Relaxed crystal structures

Ta3O6N (Cm), relaxed in HSE06:
{"group": "Cm", "cell": {"a": 20.698, "b": 3.851, "c": 11.904, "beta": 120.01}, "sites": [["Ta", "2a", 0, 0, 0], ["Ta", "2a", 0.0241, 0, 0.7465], ["Ta", "2a", 0.1025, 0, 0.3716], ["Ta", "2a", 0.2097, 0, 0.7413], ["Ta", "2a", 0.6284, 0, 0.0042], ["Ta", "2a", 0.7355, 0, 0.3714], ["Ta", "2a", 0.8111, 0, 0.0004], ["Ta", "2a", 0.839, 0, 0.7399], ["Ta", "2a", 0.9199, 0, 0.3737], ["O", "2a", 0.0181, 0, 0.3841], ["O", "2a", 0.0472, 0, 0.1845], ["O", "2a", 0.1268, 0, 0.759], ["O", "2a", 0.1654, 0, 0.5632], ["O", "2a", 0.2102, 0, 0.3707], ["O", "2a", 0.2944, 0, 0.9597], ["O", "2a", 0.3209, 0, 0.7474], ["O", "2a", 0.4188, 0, 0.3726], ["O", "2a", 0.5182, 0, 0.0031], ["O", "2a", 0.5477, 0, 0.7922], ["O", "2a", 0.6287, 0, 0.3744], ["O", "2a", 0.6723, 0, 0.1822], ["O", "2a", 0.715, 0, 0.9957], ["O", "2a", 0.7905, 0, 0.5598], ["O", "2a", 0.8202, 0, 0.3604], ["O", "2a", 0.871, 0, 0.1777], ["O", "2a", 0.8956, 0, 0.9592], ["O", "2a", 0.9693, 0, 0.568], ["N", "2a", 0.0922, 0, 0.9691], ["N", "2a", 0.7481, 0, 0.7836], ["N", "2a", 0.9438, 0, 0.7924]]}

Ta2O5 (Pm-3m), relaxed in HSE06:
{"group": "Pm-3m", "cell": {"a": 8.73}, "sites": [["Ta", "6e", 0.2833, 0, 0], ["O", "12i", 0, 0.2069, 0.2069], ["O", "3d", 0.5, 0, 0]]}

Ta2O5 (Fm-3m), relaxed in HSE06:
{"group": "Fm-3m", "cell": {"a": 12.152}, "sites": [["Ta", "32f", 0.1557, 0.1557, 0.1557], ["O", "32f", 0.3246, 0.3246, 0.3246], ["O", "48h", 0, 0.1657, 0.1657]]}

TaO2(NO3) (Immm), relaxed in HSE06:
{"group": "Immm", "cell": {"a": 17.367, "b": 7.952, "c": 3.81}, "sites": [["Ta", "4e", 0.0829, 0, 0], ["O", "4g", 0, 0.1578, 0], ["O", "4f", 0.0967, 0, 0.5], ["O", "8n", 0.1938, 0.1341, 0], ["N", "4e", 0.2344, 0, 0], ["O", "4e", 0.3025, 0, 0]]}

Ta2O5 (P63/mmc), relaxed in HSE06:
{"group": "P6_3/mmc", "cell": {"a": 7.539, "c": 12.198}, "sites": [["Ta", "12k", 0.169, 0.338, 0.099], ["O", "12k", 0.1382, 0.2764, 0.9302], ["O", "12k", 0.4478, 0.8956, 0.0987], ["O", "6h", 0.1353, 0.2706, 0.25]]}

Ta3O6N (Pa-3), relaxed in HSE06:
{"group": "Pa-3", "cell": {"a": 9.08}, "sites": [["Ta", "4a", 0, 0, 0], ["Ta", "8c", 0.3818, 0.3818, 0.3818], ["N", "4b", 0.5, 0.5, 0.5], ["O", "24d", 0.4375, 0.1865, 0.4082]]}

Ta7O13N3 (R3m), relaxed in HSE06:
{"group": "R3m", "cell": {"a": 11.829, "c": 14.987}, "sites": [["Ta", "3a", 0, 0, 0.128], ["Ta", "9b", 0.9116, 0.0884, 0.9639], ["Ta", "9b", 0.8308, 0.1692, 0.1649], ["O", "3a", 0, 0, 0.8929], ["N", "9b", 0.0759, 0.9241, 0.0353], ["O", "9b", 0.9177, 0.0823, 0.199], ["O", "9b", 0.8341, 0.1659, 0.0403], ["O", "18c", 0.2418, 1.002, 0.8764]]}

Ta2O5 (Fm-3m), relaxed in HSE06:
{"group": "Fm-3m", "cell": {"a": 15.826}, "sites": [["Ta", "48h", 0, 0.1657, 0.1657], ["O", "96k", 0.0825, 0.0825, 0.197], ["O", "24d", 0, 0.25, 0.25]]}

Ta2O5 (Fm-3m), relaxed in HSEsol:
{"group": "Fm-3m", "cell": {"a": 12.089}, "sites": [["Ta", "32f", 0.1558, 0.1558, 0.1558], ["O", "32f", 0.3247, 0.3247, 0.3247], ["O", "48h", 0, 0.166, 0.166]]}
